Relaxed surfaces of CdZn7S8 (F-43m)

Miller indices refer to the conventional cell with roughly a = 10.9 Å. A slab's termination, or an adsorbate's site, needn't be the most stable one. Unless it was free, the lattice is the bulk crystal's, which may come from another functional.

A (110) slab (3 Cd, 24 S and 21 Zn atoms), relaxed in r2SCAN with the first 16 atoms held:
48
Lattice="7.7111 0 0 0 10.9051 0 0 0 24.116" pbc="T T F"
S 3.856 6.884 11.046
S 3.856 1.364 11.141
Zn 1.933 2.726 11.138
Zn 5.778 2.726 11.138
S 0 6.817 11.145
Zn 1.923 8.179 11.148
Zn 5.788 8.179 11.148
S 0 1.432 11.24
Zn 3.856 0 13.07
S 1.831 4.021 13.07
S 5.88 4.021 13.07
Zn 0 5.46 13.07
Cd 3.856 5.453 13.07
S 1.926 9.541 13.07
S 5.785 9.541 13.07
Zn 0 10.898 13.07
S 0 1.561 6.987
S 0 6.739 7.243
S 3.856 6.683 7.159
S 3.856 1.358 7.256
Zn 1.936 2.47 7.706
Zn 5.775 2.47 7.706
Zn 1.957 7.759 7.743
Zn 5.754 7.759 7.743
Cd 0 0.104 9.041
Zn 3.856 5.48 9.14
Zn 3.856 0.033 9.163
Zn 0 5.478 9.185
S 2.008 9.502 9.211
S 5.703 9.502 9.211
S 1.931 4.135 9.271
S 5.78 4.135 9.271
S 0 1.423 14.927
S 3.856 1.372 14.979
Zn 1.923 2.735 15.044
Zn 5.788 2.735 15.044
S 0 6.868 14.957
S 3.856 6.917 15.104
Zn 1.924 8.233 15.082
Zn 5.787 8.233 15.082
Zn 0 5.103 16.413
Zn 3.856 5.104 16.478
Zn 3.856 10.54 16.462
Cd 0 10.594 16.673
S 1.922 4.039 16.959
S 5.789 4.039 16.959
S 2.051 9.373 17.095
S 5.661 9.373 17.095

A (110) slab (3 Cd, 24 S and 21 Zn atoms), relaxed in r2SCAN:
48
Lattice="7.7111 0 0 0 10.9051 0 0 0 26.1409" pbc="T T F"
S 0 1.616 6.98
S 3.856 1.395 7.276
Zn 1.932 2.415 7.733
Zn 5.779 2.415 7.733
Cd 0 10.797 8.888
S 2.03 9.416 9.029
S 5.681 9.416 9.029
Zn 3.856 10.786 9.106
S 1.927 4.164 9.273
S 5.784 4.164 9.273
Zn 3.856 5.293 9.697
Zn 0 5.271 9.763
Zn 1.913 8.429 11.04
Zn 5.798 8.429 11.04
S 0 1.388 11.122
S 3.856 1.375 11.116
S 3.856 7.042 11.06
Zn 1.923 2.651 11.229
Zn 5.788 2.651 11.229
S 0 6.972 11.203
Zn 0 0.08 13.07
Zn 3.856 0.064 13.07
S 1.829 4.086 13.07
S 5.882 4.086 13.07
Zn 0 5.563 13.07
Cd 3.856 5.575 13.07
S 1.923 9.624 13.07
S 5.788 9.624 13.07
Zn 1.923 2.651 14.912
Zn 5.788 2.651 14.912
S 0 6.972 14.938
S 0 1.388 15.019
S 3.856 1.375 15.025
S 3.856 7.042 15.081
Zn 1.913 8.429 15.1
Zn 5.798 8.429 15.1
Zn 0 5.271 16.378
Zn 3.856 5.293 16.443
S 1.927 4.164 16.868
S 5.784 4.164 16.868
Zn 3.856 10.786 17.035
S 2.03 9.416 17.111
S 5.681 9.416 17.111
Cd 0 10.797 17.253
Zn 1.932 2.415 18.408
Zn 5.779 2.415 18.408
S 3.856 1.395 18.865
S 0 1.616 19.161

A (100) slab (2 Cd, 16 S and 14 Zn atoms), relaxed in r2SCAN:
32
Lattice="7.7111 0 0 0 7.7111 0 0 0 25.2851" pbc="T T F"
S 3.707 1.78 8.316
Zn 5.831 1.829 8.258
Zn 1.88 5.882 8.258
S 4.004 5.931 8.316
S 0.214 1.926 8.61
S 7.498 5.785 8.61
Cd 3.856 3.856 9.775
Zn 3.856 0 9.864
Zn 0 0 9.983
Zn 0 3.856 9.978
S 5.75 0.017 11.281
S 1.961 7.694 11.281
S 5.826 3.84 11.35
S 1.885 3.871 11.35
Zn 1.941 1.914 12.623
Zn 5.77 5.797 12.623
Zn 5.769 1.914 12.662
Zn 1.942 5.797 12.662
S 0.015 1.971 13.935
S 7.696 5.74 13.935
S 3.838 1.894 14.004
S 3.873 5.817 14.004
Zn 0 3.856 15.307
Zn 3.856 3.856 15.302
Zn 3.856 0 15.421
Cd 0 0 15.51
S 5.782 3.642 16.675
S 1.929 4.069 16.675
S 5.635 0.148 16.969
Zn 2.027 1.975 17.027
Zn 5.684 5.736 17.027
S 2.076 7.563 16.969

A (331) slab (5 Cd, 40 S and 35 Zn atoms), relaxed in r2SCAN with the first 32 atoms held:
80
Lattice="7.7111 0 0 3.8555 16.8059 0 0 0 26.0313" pbc="T T F"
Zn 3.856 0.885 10.944
Zn 7.711 0.877 10.946
Zn 5.788 9.286 10.939
Zn 9.634 9.286 10.939
S 3.856 8.05 11.336
S 7.711 7.962 11.255
S 5.781 16.362 11.257
S 9.641 16.362 11.257
Zn 1.933 3.982 12.2
Zn 5.778 3.982 12.2
Zn 3.856 12.39 12.194
Cd 7.711 12.383 12.195
S 7.711 2.698 12.398
S 3.856 2.655 12.51
S 5.686 10.99 12.524
S 9.736 10.99 12.524
Zn 3.856 7.069 13.448
Zn 7.711 7.076 13.446
Zn 5.778 15.478 13.441
Zn 9.644 15.478 13.441
S 1.93 5.748 13.759
S 5.781 5.748 13.759
S 3.856 14.153 13.757
S 7.711 14.241 13.838
Zn 3.856 1.776 14.695
Cd 7.711 1.769 14.697
Zn 5.788 10.173 14.702
Zn 9.634 10.173 14.702
S 3.856 8.89 14.9
S 2.025 0.375 15.026
S 5.686 0.375 15.026
S 7.711 8.847 15.011
S 3.856 7.16 7.094
S 5.916 15.219 7.327
S 9.506 15.219 7.327
S 7.711 7.037 7.414
Cd 3.856 16.439 7.456
Zn 1.924 8.175 7.594
Zn 5.787 8.175 7.594
Zn 7.711 16.479 7.673
S 3.856 1.766 8.626
S 7.711 1.808 8.641
S 5.779 10.219 8.653
S 9.643 10.219 8.653
Zn 1.924 2.939 8.95
Zn 5.787 2.939 8.95
Zn 7.711 11.39 8.904
Zn 3.856 11.397 8.971
Cd 3.856 6.337 9.531
Zn 5.78 14.687 9.632
Zn 9.642 14.687 9.632
Zn 7.711 6.275 9.657
S 7.711 13.382 9.839
S 1.858 4.886 9.969
S 5.854 4.886 9.969
S 3.856 13.367 9.981
S 3.856 3.601 16.136
Zn 1.94 4.976 16.133
Zn 5.771 4.976 16.133
S 5.789 12.004 16.115
S 9.633 12.004 16.115
Zn 3.856 13.338 16.088
Zn 7.711 13.366 16.119
S 7.711 3.691 16.272
Zn 7.711 7.878 17.386
Zn 5.805 16.216 17.405
Zn 9.617 16.216 17.405
Cd 3.856 7.991 17.512
S 3.856 15.019 17.552
S 1.847 6.58 17.672
S 5.865 6.58 17.672
S 7.711 14.97 17.67
Zn 3.856 2.182 17.978
Zn 7.711 2.196 18.033
Zn 5.795 10.721 18.044
Zn 9.627 10.721 18.044
S 1.935 1.318 18.738
S 5.776 1.318 18.738
S 7.711 9.787 18.733
S 3.856 10.073 18.948

A (210) slab (5 Cd, 40 S and 35 Zn atoms), relaxed in r2SCAN with the first 42 atoms held:
80
Lattice="10.9051 0 0 -5.4526 12.1923 0 0 0 29.0238" pbc="T T F"
S 1.432 0.517 11.495
S 6.817 0.608 11.464
S -1.364 6.705 11.462
Zn 2.726 4.874 12.08
Zn 8.179 4.88 12.067
Zn 0.007 10.973 12.073
Zn 5.445 10.973 12.073
S 4.088 3.049 12.685
S 1.364 9.146 12.682
S -4.021 9.236 12.652
S 9.473 3.079 12.775
Zn 2.726 1.226 13.296
Zn 8.179 1.213 13.289
Zn 0 7.315 13.293
Cd 5.453 7.315 13.293
S -1.432 11.552 13.81
S 6.884 5.394 13.933
S 1.364 5.485 13.903
S 4.088 11.582 13.9
Zn 0.007 3.658 14.512
Zn 5.445 3.658 14.512
Zn -2.726 9.751 14.518
Zn 2.726 9.757 14.505
S 1.364 1.831 15.121
S 6.884 1.921 15.091
S -1.364 7.926 15.123
S 4.021 7.956 15.214
Zn 0 0 15.731
Cd 5.453 0 15.731
Zn -2.726 6.103 15.734
Zn 2.726 6.09 15.728
S -1.432 4.237 16.249
S 4.088 4.267 16.339
S -4.088 10.362 16.341
S 1.432 10.271 16.371
Zn 2.726 2.442 16.944
Zn 8.179 2.435 16.957
Zn -0.007 8.535 16.95
Zn 5.46 8.535 16.95
S 1.432 6.798 17.529
S 9.541 0.61 17.562
S 6.817 6.708 17.559
S 4.381 5.403 7.695
Cd 1.539 11.905 7.907
Zn 2.887 6.806 8.296
Zn 3.338 3.768 8.856
S 1.343 8.156 8.941
S 4.253 1.782 9.014
S 7.045 7.809 8.976
Zn 5.537 9.198 9.512
Zn 5.73 5.973 9.643
Zn 0.345 6.473 10.041
Zn 3.255 0.115 10.115
S 1.433 4.425 10.055
S 6.976 4.197 10.247
S -1.21 10.321 10.176
S 4.036 10.516 10.258
Zn -2.62 8.647 10.817
Zn 5.621 2.439 10.872
Zn 2.708 8.683 10.864
Cd 0.178 2.559 11.048
S 4.009 6.694 11.269
S 3.933 0.662 17.629
Cd 0.222 4.723 17.951
Zn -2.663 10.883 18.135
Zn 5.651 4.831 18.174
Zn 2.713 10.741 18.202
S 6.906 2.944 18.788
Zn 3.256 7.188 18.933
S 4.229 9.189 18.863
Zn 0.363 0.814 18.967
S 1.439 2.87 18.992
S -0.781 9.657 18.95
Zn 5.568 1.153 19.244
S 0.721 11.018 19.629
S 4.264 5.501 20.007
S -4.088 11.301 20.039
Zn 3.368 3.502 20.167
Zn 2.922 0.4 20.759
S 4.409 1.834 21.29
